Relaxed crystal structures

SnSbTe (P3m1), relaxed in r2SCAN:
{"group": "P3m1", "cell": {"a": 4.388, "c": 5.414}, "sites": [["Te", "1a", 0, 0, 0], ["Sn", "1b", "1/3", "2/3", 0.3401], ["Sb", "1c", "2/3", "1/3", 0.6328]]}

InSnTe (P3m1), relaxed in PBEsol:
{"group": "P3m1", "cell": {"a": 4.198, "c": 5.744}, "sites": [["Te", "1a", 0, 0, 0], ["Sn", "1b", "1/3", "2/3", 0.3341], ["In", "1c", "2/3", "1/3", 0.6712]]}

SnSbTe (P3m1), relaxed in r2SCAN:
{"group": "P3m1", "cell": {"a": 4.393, "c": 11.809}, "sites": [["Te", "1a", 0, 0, 0], ["Sn", "1b", "1/3", "2/3", 0.1336], ["Te", "1c", "2/3", "1/3", 0.3363], ["Sn", "1a", 0, 0, 0.4702], ["Sb", "1b", "1/3", "2/3", 0.6557], ["Sb", "1c", "2/3", "1/3", 0.7821]]}

SnSbTe (P3m1), relaxed in r2SCAN:
{"group": "P3m1", "cell": {"a": 4.407, "c": 23.404}, "sites": [["Te", "1a", 0, 0, 0], ["Sn", "1b", "1/3", "2/3", 0.0673], ["Te", "1c", "2/3", "1/3", 0.1691], ["Sn", "1a", 0, 0, 0.2371], ["Te", "1b", "1/3", "2/3", 0.3381], ["Sn", "1c", "2/3", "1/3", 0.4063], ["Te", "1a", 0, 0, 0.5064], ["Sn", "1b", "1/3", "2/3", 0.5743], ["Sb", "1c", "2/3", "1/3", 0.6662], ["Sb", "1a", 0, 0, 0.7296], ["Sb", "1b", "1/3", "2/3", 0.8272], ["Sb", "1c", "2/3", "1/3", 0.8906]]}

SnSbTe (P3m1), relaxed in PBEsol:
{"group": "P3m1", "cell": {"a": 4.381, "c": 22.203}, "sites": [["Te", "1a", 0, 0, 0], ["Sn", "1b", "1/3", "2/3", 0.0731], ["Te", "1c", "2/3", "1/3", 0.1689], ["Sn", "1a", 0, 0, 0.2427], ["Te", "1b", "1/3", "2/3", 0.3376], ["Sn", "1c", "2/3", "1/3", 0.4116], ["Te", "1a", 0, 0, 0.5057], ["Sn", "1b", "1/3", "2/3", 0.5796], ["Sb", "1c", "2/3", "1/3", 0.6695], ["Sb", "1a", 0, 0, 0.7379], ["Sb", "1b", "1/3", "2/3", 0.8318], ["Sb", "1c", "2/3", "1/3", 0.9]]}

SnSbTe (P-3m1), relaxed in r2SCAN:
{"group": "P-3m1", "cell": {"a": 4.285, "c": 13.193}, "sites": [["Sn", "2d", "1/3", "2/3", 0.0827], ["Te", "2c", 0, 0, 0.2024], ["Sb", "2d", "2/3", "1/3", 0.4417]]}

SnSbTe (P-3m1), relaxed in r2SCAN:
{"group": "P-3m1", "cell": {"a": 4.334, "c": 12.467}, "sites": [["Te", "2d", "1/3", "2/3", 0.1355], ["Sn", "2c", 0, 0, 0.2607], ["Sb", "2d", "2/3", "1/3", 0.4394]]}

SnSbTe (P-3m1), relaxed in r2SCAN:
{"group": "P-3m1", "cell": {"a": 4.369, "c": 24.257}, "sites": [["Te", "2d", "1/3", "2/3", 0.0675], ["Sn", "2c", 0, 0, 0.1314], ["Te", "2d", "2/3", "1/3", 0.2352], ["Sn", "2d", "1/3", "2/3", 0.2996], ["Sb", "2c", 0, 0, 0.3908], ["Sb", "2d", "2/3", "1/3", 0.4525]]}

SnSbTe (P-3m1), relaxed in PBEsol:
{"group": "P-3m1", "cell": {"a": 4.353, "c": 22.65}, "sites": [["Te", "2d", "1/3", "2/3", 0.0593], ["Sn", "2c", 0, 0, 0.1279], ["Te", "2d", "2/3", "1/3", 0.2265], ["Sn", "2d", "1/3", "2/3", 0.2963], ["Sb", "2c", 0, 0, 0.3869], ["Sb", "2d", "2/3", "1/3", 0.4537]]}

PbSbTe (P-3m1), relaxed in r2SCAN:
{"group": "P-3m1", "cell": {"a": 4.391, "c": 13.047}, "sites": [["Te", "2d", "1/3", "2/3", 0.1253], ["Pb", "2c", 0, 0, 0.2491], ["Sb", "2d", "2/3", "1/3", 0.4434]]}

GeAsTe (P3m1), relaxed in r2SCAN:
{"group": "P3m1", "cell": {"a": 4.008, "c": 5.009}, "sites": [["Te", "1a", 0, 0, 0], ["Ge", "1b", "1/3", "2/3", 0.3557], ["As", "1c", "2/3", "1/3", 0.618]]}
